Relaxed surfaces of PdPb7Ti16O40 (Amm2)

Miller indices refer to the conventional cell with roughly a = 11.6 Å, b = 14.7 Å, c = 10.4 Å. A slab's termination, or an adsorbate's site, needn't be the most stable one. Unless it was free, the lattice is the bulk crystal's, which may come from another functional.

A (001) slab (80 O, 14 Pb, 2 Pd and 32 Ti atoms), relaxed in r2SCAN with the first 48 atoms held:
128
Lattice="11.5931 0 0 0 14.7529 0 0 0 26.3515" pbc="T T F"
O 5.797 0 10.726
O 5.797 3.611 10.775
O 5.797 7.376 10.838
O 5.797 11.142 10.775
Ti 1.736 1.766 10.976
Ti 9.857 1.766 10.976
Ti 1.736 12.987 10.976
Ti 9.857 12.987 10.976
Ti 1.755 5.515 11.145
Ti 9.838 5.515 11.145
Ti 1.755 9.237 11.145
Ti 9.838 9.237 11.145
Pb 5.797 1.818 12.624
Pb 5.797 5.512 12.558
Pb 5.797 9.241 12.558
Pb 5.797 12.935 12.624
Pd 0 0 12.726
O 1.386 1.498 12.669
O 10.207 1.498 12.669
O 1.386 13.255 12.669
O 10.207 13.255 12.669
O 1.534 5.415 12.842
O 10.059 5.415 12.842
O 1.534 9.338 12.842
O 10.059 9.338 12.842
O 4.318 7.376 13.506
O 7.275 7.376 13.506
O 4.253 3.641 13.594
O 7.341 3.641 13.594
Pb 0 7.376 13.627
O 4.253 11.112 13.594
O 7.341 11.112 13.594
O 4.262 0 13.659
O 7.331 0 13.659
Pb 0 3.62 13.793
Pb 0 11.133 13.793
Ti 4.038 7.376 15.193
Ti 7.555 7.376 15.193
Ti 4.007 0 15.349
Ti 7.586 0 15.349
Ti 4.013 3.703 15.286
Ti 7.58 3.703 15.286
Ti 4.013 11.05 15.286
Ti 7.58 11.05 15.286
O 0 5.494 15.397
O 2.009 7.376 15.405
O 9.584 7.376 15.405
O 0 9.259 15.397
Pb 5.797 1.865 7.461
Pb 5.797 12.888 7.461
Pb 5.797 5.533 7.587
Pb 5.797 9.219 7.587
O 4.44 0 8.229
O 7.153 0 8.229
O 4.398 3.664 8.332
O 7.195 3.664 8.332
O 4.398 11.089 8.332
O 7.195 11.089 8.332
O 4.401 7.376 8.373
O 7.192 7.376 8.373
Ti 4.055 0 9.977
Ti 7.538 0 9.977
Ti 4.033 3.659 10.088
Ti 7.56 3.659 10.088
Ti 4.037 7.376 10.128
Ti 7.556 7.376 10.128
Ti 4.033 11.094 10.088
Ti 7.56 11.094 10.088
O 2.128 0 10.239
O 9.466 0 10.239
O 0 1.906 10.324
O 0 12.847 10.324
O 3.801 1.802 10.563
O 7.792 1.802 10.563
O 2.164 3.656 10.612
O 9.429 3.656 10.612
O 3.835 5.51 10.564
O 7.758 5.51 10.564
O 0 5.559 10.576
O 0 9.194 10.576
O 3.835 9.243 10.564
O 7.758 9.243 10.564
O 2.164 11.097 10.612
O 9.429 11.097 10.612
O 3.801 12.951 10.563
O 7.792 12.951 10.563
O 2.181 7.376 10.682
O 9.412 7.376 10.682
O 0 1.903 15.694
O 1.973 3.755 15.726
O 9.62 3.755 15.726
O 1.973 10.998 15.726
O 9.62 10.998 15.726
O 0 12.85 15.694
O 3.506 1.804 15.788
O 8.087 1.804 15.788
O 5.797 3.625 15.833
O 3.658 5.555 15.797
O 7.936 5.555 15.797
O 5.797 7.376 15.773
O 3.658 9.198 15.797
O 7.936 9.198 15.797
O 5.797 11.127 15.833
O 3.506 12.949 15.788
O 8.087 12.949 15.788
O 5.797 0 15.856
Ti 1.741 5.603 16.157
Ti 9.852 5.603 16.157
Ti 1.741 9.15 16.157
Ti 9.852 9.15 16.157
Ti 1.692 1.952 16.472
Ti 9.901 1.952 16.472
Ti 1.692 12.801 16.472
Ti 9.901 12.801 16.472
O 1.744 0 16.697
O 9.849 0 16.697
O 1.335 5.817 17.893
O 10.258 5.817 17.893
Pd 0 7.376 17.914
O 1.335 8.936 17.893
O 10.258 8.936 17.893
O 1.397 2.385 18.154
O 10.196 2.385 18.154
O 1.397 12.368 18.154
O 10.196 12.368 18.154
Pb 0 0 18.379
Pb 0 3.995 19.025
Pb 0 10.758 19.025

A (010) slab (80 O, 14 Pb, 2 Pd and 32 Ti atoms), relaxed in r2SCAN:
128
Lattice="10.4166 0 0 0 11.5931 0 0 0 29.5893" pbc="T T F"
O 2.999 5.797 7.221
O 2.743 2.281 7.461
O 2.743 9.313 7.461
Pb 0.425 0 7.61
Ti 2.282 4.088 7.645
Ti 2.282 7.505 7.645
O 0.595 4.267 7.741
O 0.595 7.327 7.741
O 7.503 0 8.906
Pb 9.711 5.797 8.891
O 9.868 1.475 9.031
O 9.868 10.118 9.031
O 2.172 0 9.097
Ti 3.071 1.741 9.235
O 7.635 3.481 9.234
O 7.635 8.112 9.234
Ti 3.071 9.852 9.235
Ti 8.156 1.679 9.381
O 2.901 3.817 9.409
O 2.901 7.776 9.409
Ti 8.156 9.914 9.381
O 4.718 1.387 9.633
Pb 4.729 5.797 9.57
O 4.718 10.206 9.633
O 2.204 2.029 11.049
Ti 7.335 3.969 11.024
O 0.332 4.392 10.976
O 7.982 5.797 11.029
O 0.332 7.202 10.976
Ti 7.335 7.624 11.024
O 2.204 9.564 11.049
Pd 4.73 0 11.087
Ti 2.012 4.05 11.111
O 5.635 4.287 11.13
O 2.843 5.797 11.107
O 5.635 7.306 11.13
Ti 2.012 7.543 11.111
Pb 0.478 0 11.198
O 7.944 1.948 11.192
O 7.944 9.645 11.192
O 4.667 1.397 12.594
O 4.667 10.196 12.594
Ti 2.974 1.749 12.82
Pb 9.738 5.797 12.758
Ti 2.974 9.845 12.82
O 2.628 3.733 12.903
O 2.628 7.86 12.903
O 2.192 0 12.96
Ti 8.444 1.764 13.044
O 7.943 3.74 12.953
O 7.943 7.853 12.953
Ti 8.444 9.829 13.044
O 7.806 0 13.134
O 10.152 1.551 13.084
Pb 4.652 5.797 13.084
O 10.152 10.043 13.084
Pb 5.84 0 14.657
O 2.561 2.049 14.722
O 5.613 4.227 14.725
O 5.613 7.366 14.725
O 2.561 9.544 14.722
Ti 2.097 4.012 14.806
Ti 7.305 4.012 14.784
O 2.78 5.797 14.75
O 7.988 5.797 14.839
Ti 2.097 7.581 14.806
Ti 7.305 7.581 14.784
Pb 0.631 0 14.932
O 7.769 2.049 14.868
O 0.405 4.227 14.864
O 0.405 7.366 14.864
O 7.769 9.544 14.868
O 2.598 0 16.456
O 4.944 1.551 16.505
Ti 3.236 1.764 16.545
Pb 9.861 5.797 16.505
Ti 3.236 9.829 16.545
O 4.944 10.043 16.505
O 7.4 0 16.629
O 2.735 3.74 16.636
O 2.735 7.853 16.636
O 7.837 3.733 16.686
O 7.837 7.86 16.686
Ti 8.183 1.749 16.769
Pb 4.53 5.797 16.831
Ti 8.183 9.845 16.769
O 9.875 1.397 16.995
O 9.875 10.196 16.995
Pb 5.686 0 18.391
O 2.736 1.948 18.397
O 2.736 9.645 18.397
Pd 9.938 0 18.502
O 7.412 2.029 18.54
Ti 7.221 4.05 18.478
O 0.427 4.287 18.46
O 8.052 5.797 18.482
O 0.427 7.306 18.46
Ti 7.221 7.543 18.478
O 7.412 9.564 18.54
Ti 2.126 3.969 18.565
O 5.541 4.392 18.613
O 2.774 5.797 18.56
O 5.541 7.202 18.613
Ti 2.126 7.624 18.565
O 9.926 1.387 19.957
Pb 9.938 5.797 20.02
O 9.926 10.206 19.957
Ti 2.948 1.679 20.208
O 8.109 3.817 20.18
O 8.109 7.776 20.18
Ti 2.948 9.914 20.208
Ti 8.28 1.741 20.355
O 2.427 3.481 20.355
O 2.427 8.112 20.355
Ti 8.28 9.852 20.355
O 7.381 0 20.492
O 4.66 1.475 20.558
O 4.66 10.118 20.558
O 2.295 0 20.683
Pb 4.503 5.797 20.699
O 5.803 4.267 21.848
O 5.803 7.327 21.848
Ti 7.491 4.088 21.944
Ti 7.491 7.505 21.944
Pb 5.633 0 21.979
O 7.952 2.281 22.129
O 7.952 9.313 22.129
O 8.207 5.797 22.369

A (011) slab (80 O, 14 Pb, 2 Pd and 32 Ti atoms), relaxed in r2SCAN with the first 60 atoms held:
128
Lattice="9.0299 0 0 0 11.5931 0 0 0 31.7737" pbc="T T F"
Pb 1.12 5.797 11.781
O 5.818 0 11.938
O 1.205 1.534 12.069
O 1.205 10.059 12.069
O 6.022 3.72 12.375
O 6.022 7.873 12.375
Ti 6.177 1.736 12.649
Ti 6.177 9.857 12.649
Ti 4.163 4.038 12.858
Ti 4.163 7.555 12.858
O 4.285 2.009 13.032
O 4.285 9.584 13.032
O 4.591 5.797 13.464
O 0.189 4.253 13.707
O 0.189 7.341 13.707
Pb 0.287 0 13.881
Pb 7.17 5.797 13.966
O 2.742 0 14.11
O 6.934 1.386 14.187
O 6.934 10.207 14.187
O 3.086 3.72 14.448
O 3.086 7.873 14.448
Ti 3.292 1.736 14.686
Ti 3.292 9.857 14.686
Pd 5.744 0 15.097
Ti 1.215 4.013 15.053
Ti 1.215 7.58 15.053
O 1.49 2.035 15.389
O 1.49 9.558 15.389
O 1.668 5.797 15.586
O 4.487 1.386 15.914
O 6.282 4.262 15.859
O 6.282 7.331 15.859
O 4.487 10.207 15.914
Pb 4.2 5.797 16.063
O 9.013 0 16.424
O 0.082 3.765 16.608
O 0.082 7.828 16.608
Ti 0.326 1.755 16.987
Ti 0.326 9.838 16.987
Ti 7.257 4.007 17.241
Ti 7.257 7.586 17.241
O 7.588 2.089 17.709
O 7.588 9.504 17.709
O 7.659 5.797 17.81
O 3.271 4.253 17.907
O 3.271 7.341 17.907
Pb 3.402 0 18.057
Pb 1.145 5.797 18.14
O 1.388 1.534 18.316
O 1.388 10.059 18.316
O 5.9 0 18.622
O 6.041 3.765 18.777
O 6.041 7.828 18.777
Ti 6.316 1.755 19.134
Ti 6.316 9.838 19.134
Ti 4.195 4.013 19.324
Ti 4.195 7.58 19.324
O 4.421 2.035 19.695
O 4.421 9.558 19.695
O 0.022 4.262 7.546
Pb 7.357 5.797 7.505
O 0.022 7.331 7.546
O 3.126 0 7.608
O 2.917 3.471 7.914
O 2.917 8.122 7.914
Ti 3.081 1.693 8.434
Ti 3.081 9.9 8.434
Ti 1.248 3.986 8.699
Ti 1.248 7.607 8.699
O 1.415 1.945 9.187
O 1.714 5.797 9.229
O 1.415 9.648 9.187
O 6.447 4.353 9.368
O 6.447 7.24 9.368
Pb 6.046 0 9.562
Pb 4.111 5.797 9.584
O 4.3 1.514 9.691
O 4.3 10.079 9.691
O 8.803 0 10.204
O 0.099 3.762 10.351
O 0.099 7.831 10.351
Ti 0.223 1.734 10.671
Ti 0.223 9.859 10.671
Ti 7.269 4.042 10.832
Ti 7.269 7.552 10.832
O 7.396 2.062 11.174
O 7.396 9.531 11.174
O 3.305 4.362 11.392
O 3.305 7.231 11.392
O 7.636 5.797 11.482
Pb 3.136 0 11.657
O 0.093 4.232 19.773
O 0.093 7.361 19.773
O 4.554 5.797 20.023
Pb 0.246 0 20.151
Pb 7.223 5.797 20.236
O 2.782 0 20.384
O 7.112 1.487 20.639
O 7.112 10.107 20.639
O 2.992 3.692 20.834
O 2.992 7.901 20.834
Ti 3.104 1.73 21.14
Ti 3.104 9.863 21.14
Ti 1.1 4.039 21.177
Ti 1.1 7.554 21.177
O 1.212 1.997 21.481
O 1.541 5.797 21.534
O 1.212 9.596 21.481
O 6.127 4.289 22.274
O 6.127 7.304 22.274
Pb 6.285 0 22.434
Pb 4.37 5.797 22.39
O 8.644 0 22.67
O 3.879 1.395 22.662
O 0.006 3.848 22.711
O 0.006 7.746 22.711
O 3.879 10.198 22.662
Ti 0.171 1.779 23.205
Ti 0.171 9.814 23.205
Pd 2.662 0 23.523
Ti 7.381 4.104 23.502
Ti 7.381 7.489 23.502
O 7.576 2.333 24.037
O 7.576 9.26 24.037
O 1.461 1.434 24.288
O 7.378 5.797 24.315
O 1.461 10.159 24.288

A (102) slab (120 O, 21 Pb, 3 Pd and 48 Ti atoms), relaxed in r2SCAN with the first 71 atoms held:
192
Lattice="14.7529 0 0 7.3765 12.7093 0 0 0 28.687" pbc="T T F"
O 1.88 1.758 11.835
O 5.579 1.812 11.824
O 9.173 1.812 11.824
O 12.873 1.758 11.835
O 7.376 3.563 12.101
O 3.733 3.411 12.376
O 11.02 3.411 12.376
O 14.753 3.278 12.54
Pb 9.241 11.85 12.703
Pb 20.265 11.85 12.703
Pb 12.935 11.823 12.763
Pb 16.571 11.823 12.763
Ti 5.61 3.493 12.923
Ti 9.143 3.493 12.923
O 5.494 5.4 12.916
O 9.259 5.4 12.916
O 11.112 10.017 13.015
O 18.393 10.017 13.015
O 7.376 10.113 12.961
Ti 12.892 3.406 13.069
Ti 16.614 3.406 13.069
O 14.753 10 13.078
O 12.848 5.277 13.188
O 16.658 5.277 13.188
O 7.376 7.229 13.748
O 11.02 7.124 14.044
O 18.486 7.124 14.044
O 14.753 0.101 14.173
O 3.736 0.125 14.28
O 7.376 0.089 14.335
O 11.017 0.125 14.28
Ti 5.61 6.661 14.346
Ti 9.143 6.661 14.346
O 14.753 7.09 14.252
Ti 7.376 9.167 14.386
Ti 12.892 6.609 14.508
Ti 16.614 6.609 14.508
Ti 11.05 9.106 14.46
Ti 14.753 9.074 14.516
Ti 18.456 9.106 14.46
O 5.879 3.119 14.611
O 8.874 3.119 14.611
O 1.962 2.913 14.709
O 12.791 2.913 14.709
O 5.579 8.598 14.873
O 9.173 8.598 14.873
O 12.873 8.626 14.921
O 16.633 8.626 14.921
Pd 7.376 4.36 15.231
O 5.879 5.648 15.747
O 8.874 5.648 15.747
O 10.988 10.447 15.827
O 18.518 10.447 15.827
O 7.376 10.466 15.783
Ti 7.376 12.374 15.827
O 14.753 10.421 15.885
Ti 11.05 12.359 15.921
Ti 18.456 12.359 15.921
O 12.791 5.711 15.966
O 16.714 5.711 15.966
Ti 14.753 12.338 15.982
Pb 14.753 3.99 16.053
Pb 3.756 3.922 16.205
Pb 10.997 3.922 16.205
O 12.873 12.333 16.586
O 16.633 12.333 16.586
O 9.173 12.387 16.575
O 20.332 12.387 16.575
O 14.753 1.429 16.852
O 3.644 1.277 17.127
O 11.109 1.277 17.127
O 14.753 5.311 7.475
O 3.59 5.244 7.77
O 7.376 5.245 7.841
O 11.163 5.244 7.77
Pb 5.511 1.387 8.057
Pb 9.241 1.387 8.057
Ti 12.983 5.755 8.124
Ti 16.523 5.755 8.124
O 12.866 7.58 8.051
O 16.639 7.58 8.051
Pb 1.832 1.356 8.169
Pb 12.921 1.356 8.169
O 14.753 12.526 8.164
Ti 5.49 5.629 8.284
Ti 9.263 5.629 8.284
O 7.376 12.425 8.298
O 11.087 12.451 8.262
O 18.419 12.451 8.262
O 5.509 7.441 8.378
O 9.243 7.441 8.378
O 14.753 9.558 8.884
O 11.105 9.434 9.248
O 18.401 9.434 9.248
O 7.376 9.413 9.326
O 7.376 2.191 9.398
Ti 12.989 8.841 9.353
Ti 16.517 8.841 9.353
O 3.686 2.185 9.511
O 11.067 2.185 9.511
Ti 14.753 11.387 9.543
O 14.753 2.171 9.562
Ti 5.494 8.817 9.587
Ti 9.259 8.817 9.587
Ti 7.376 11.309 9.692
Ti 11.1 11.335 9.657
Ti 18.406 11.335 9.657
O 13.209 5.397 9.862
O 16.296 5.397 9.862
O 5.419 5.153 9.953
O 9.334 5.153 9.953
O 9.247 10.945 10.021
O 12.954 10.921 9.961
O 16.551 10.921 9.961
O 20.259 10.945 10.021
Pd 14.753 6.624 10.386
O 13.237 7.929 10.823
O 16.269 7.929 10.823
O 14.753 12.642 11.016
Ti 7.376 1.799 11.112
O 5.431 7.972 11.067
O 9.322 7.972 11.067
O 7.376 12.594 11.132
O 11.134 12.612 11.094
O 18.372 12.612 11.094
Ti 3.715 1.786 11.224
Ti 11.038 1.786 11.224
Pb 7.376 6.173 11.235
Ti 14.753 1.765 11.28
Pb 3.576 6.156 11.368
Pb 11.177 6.156 11.368
O 7.376 1.202 17.194
Ti 1.783 1.364 17.637
Ti 12.97 1.364 17.637
O 12.893 3.244 17.632
O 16.613 3.244 17.632
Pb 9.203 9.659 17.609
Pb 12.908 9.691 17.597
Pb 16.598 9.691 17.597
Pb 20.303 9.659 17.609
O 14.753 7.912 17.709
Ti 5.556 1.281 17.791
Ti 9.197 1.281 17.791
O 10.889 7.734 17.765
O 18.617 7.734 17.765
O 5.488 3.144 17.857
O 9.265 3.144 17.857
O 7.376 7.869 17.977
O 14.753 4.997 18.543
O 3.651 4.848 18.781
O 11.102 4.848 18.781
O 14.753 10.62 18.93
O 7.376 10.619 19.036
O 11.016 10.609 18.978
O 18.49 10.609 18.978
Ti 12.942 4.538 19.079
Ti 16.564 4.538 19.079
Ti 10.962 6.882 19.233
Ti 18.544 6.882 19.233
Ti 14.753 7.009 19.163
O 1.558 1.046 19.38
O 13.195 1.046 19.38
Ti 5.484 4.191 19.398
Ti 9.269 4.191 19.398
O 5.664 0.898 19.473
O 9.089 0.898 19.473
O 12.897 6.398 19.501
O 16.609 6.398 19.501
Ti 7.376 7.04 19.472
O 5.689 6.11 19.561
O 9.064 6.11 19.561
O 7.376 3.832 19.779
Pd 14.753 2.236 19.97
O 14.753 8.296 20.449
O 13.175 3.432 20.527
O 16.331 3.432 20.527
O 10.914 8.242 20.459
O 18.592 8.242 20.459
Ti 11.034 10.066 20.647
Ti 14.753 10.097 20.618
Ti 18.472 10.066 20.647
O 4.785 3.292 20.749
O 9.967 3.292 20.749
O 7.376 8.36 20.679
Ti 7.376 10.203 20.722
Pb 7.376 1.738 20.793
Pb 3.184 1.798 21.055
Pb 11.569 1.798 21.055
O 12.897 10.412 21.126
O 16.609 10.412 21.126
O 9.242 10.529 21.21
O 20.264 10.529 21.21
